Relaxed structures: Fm-3m Rb2TeCl6(110) on F-43m InP(110)

1 cell of Rb2TeCl6(110) on 3 of InP(110), with [1-10] along [1-1-2]; the film is strained by +0.5% and +0.5% in the plane and −0.1% along its normal. The learned potential PET-MAD placed the film on the substrate, for up to three pairs of terminations. DFT then relaxed up to 6 Å on each side of the interface, with the rest of the substrate held and the rest of the film rigid, and the same atoms of each slab alone.

The interface (36 Cl, 33 In, 33 P, 12 Rb and 6 Te atoms), relaxed in r2SCAN+rVV10:
120
Lattice="4.162 5.886 0 -8.3241 5.886 0 0 0 57.6" pbc="T T F"
P -2.083 4.235 6.777
P 2.079 4.235 6.777
P -2.083 10.121 6.777
In -4.165 5.468 7.438
In -0.003 5.468 7.438
In -4.165 11.354 7.438
In -2.078 2.93 8.997
In -6.24 8.816 8.997
In -2.078 8.816 8.997
P 0.002 1.466 9.097
P -4.16 7.352 9.097
P 0.002 7.352 9.097
P -2.08 4.383 11.131
P 2.082 4.383 11.131
P -2.08 10.269 11.131
In -4.16 5.865 11.191
In 0.002 5.865 11.191
In -4.16 11.752 11.191
P 0 1.472 13.237
In -2.081 2.943 13.237
In 2.081 2.943 13.237
P -4.162 7.357 13.237
P 0 7.357 13.237
In -2.081 8.829 13.237
In 0 0 15.318
P -6.243 4.414 15.318
P -2.081 4.415 15.318
P 2.081 4.415 15.318
In -4.162 5.886 15.318
In 0 5.886 15.318
P 0 1.472 17.399
In -2.081 2.943 17.399
In 2.081 2.943 17.399
P -4.162 7.357 17.399
P 0 7.357 17.399
In -2.081 8.829 17.399
In 0 0 19.48
P -6.243 4.414 19.48
P -2.081 4.415 19.48
P 2.081 4.415 19.48
In -4.162 5.886 19.48
In 0 5.886 19.48
P 0 1.472 21.561
In -2.081 2.943 21.561
In 2.081 2.943 21.561
P -4.162 7.357 21.561
P 0 7.357 21.561
In -2.081 8.829 21.561
In -4.156 5.856 23.59
In 0.002 5.874 23.619
In 4.149 5.872 23.63
P -2.074 4.389 23.659
P 2.075 4.385 23.681
P -2.086 10.28 23.687
P -4.215 7.386 25.622
P 0.036 1.45 25.701
P 0.018 7.364 25.692
In -2.04 2.933 25.781
In -2.088 8.77 25.77
In 2.052 3.025 25.885
In -3.96 5.661 27.417
In 0.01 5.627 27.526
In 3.909 5.846 27.734
P -6.251 4.504 27.884
P -2.049 4.218 27.96
P 2.034 4.243 28.113
Cl -3.965 7.54 29.205
Cl -0.162 1.688 29.487
Cl 0.022 7.29 29.591
Te -2.009 9.086 30.115
Cl -3.814 10.444 31.102
Rb -1.367 4.582 31.208
Cl -4.565 4.66 31.308
Rb -6.04 7.596 31.488
Cl -2.41 7.563 32.726
Cl -0.899 1.487 32.959
Cl 1.337 4.47 33.02
Rb -3.834 10.06 34.577
Rb 0.16 7.306 34.734
Te 0.174 2.898 34.768
Cl -1.888 4.362 34.76
Cl -6.064 7.265 34.782
Cl -0.832 1.428 36.531
Cl -5.012 4.386 36.532
Cl 1.23 4.387 36.528
Cl -2.912 7.311 36.531
Rb -1.885 4.381 38.323
Rb -6.04 7.326 38.323
Cl 0.197 7.312 38.323
Te -1.883 8.793 38.322
Cl -3.955 10.284 38.321
Cl -0.831 1.425 40.112
Cl -5.013 4.387 40.11
Cl 1.231 4.386 40.114
Cl -2.913 7.314 40.113
Te 0.198 2.907 41.904
Cl -1.874 4.398 41.903
Cl -6.046 7.312 41.905
Rb 0.203 7.326 41.905
Rb -3.966 10.267 41.904
Cl -0.832 1.428 43.695
Cl -5.012 4.386 43.696
Cl 1.23 4.387 43.692
Cl -2.912 7.311 43.694
Cl 0.207 7.335 45.439
Cl -3.964 10.252 45.443
Rb -1.855 4.367 45.498
Rb -6.07 7.338 45.5
Te -1.88 8.794 45.484
Cl -0.819 1.464 47.248
Cl 1.218 4.342 47.253
Cl -5.015 4.357 47.328
Cl -2.899 7.339 47.333
Rb 0.38 7.191 48.837
Rb -4.142 10.396 48.85
Cl -1.883 4.38 49.06
Cl -6.038 7.322 49.058
Te 0.199 2.906 49.162
Cl -0.894 1.363 50.814
Cl 1.295 4.445 50.811

The strained slab of Fm-3m Rb2TeCl6(110) alone (36 Cl, 12 Rb and 6 Te atoms), relaxed in r2SCAN+rVV10:
54
Lattice="4.162 5.886 0 -8.3241 5.886 0 0 0 34.56" pbc="T T F"
Cl -4.958 4.447 6.588
Cl -2.962 7.268 6.59
Te -1.878 8.801 8.249
Cl 0.205 7.33 8.345
Cl -3.96 10.272 8.348
Rb -2.058 4.515 8.546
Rb -5.859 7.202 8.553
Cl -0.821 1.455 10.075
Cl 1.229 4.373 10.076
Cl -5.014 4.367 10.154
Cl -2.901 7.349 10.154
Te 0.203 2.915 11.91
Cl -1.882 4.375 11.948
Rb 0.177 7.347 11.885
Rb -3.932 10.258 11.887
Cl -6.035 7.341 11.951
Cl -0.829 1.437 13.698
Cl -5.008 4.395 13.699
Cl 1.233 4.395 13.695
Cl -2.909 7.32 13.697
Rb -1.882 4.389 15.489
Rb -6.037 7.335 15.489
Cl 0.2 7.321 15.49
Te -1.88 8.801 15.488
Cl -3.952 10.293 15.487
Cl -0.828 1.434 17.279
Cl -5.01 4.395 17.277
Cl 1.234 4.395 17.281
Cl -2.91 7.323 17.28
Te 0.201 2.915 19.07
Cl -1.871 4.407 19.069
Cl -6.043 7.321 19.072
Rb 0.206 7.335 19.071
Rb -3.963 10.275 19.071
Cl -0.829 1.437 20.862
Cl -5.008 4.395 20.862
Cl 1.233 4.395 20.858
Cl -2.909 7.32 20.861
Cl 0.21 7.344 22.605
Cl -3.961 10.261 22.61
Rb -1.851 4.376 22.665
Rb -6.067 7.346 22.667
Te -1.877 8.803 22.651
Cl -0.816 1.473 24.414
Cl 1.221 4.35 24.419
Cl -5.012 4.366 24.495
Cl -2.896 7.347 24.5
Rb 0.383 7.2 26.004
Rb -4.138 10.404 26.017
Cl -1.88 4.389 26.227
Cl -6.035 7.331 26.225
Te 0.202 2.914 26.329
Cl -0.891 1.372 27.98
Cl 1.298 4.453 27.978
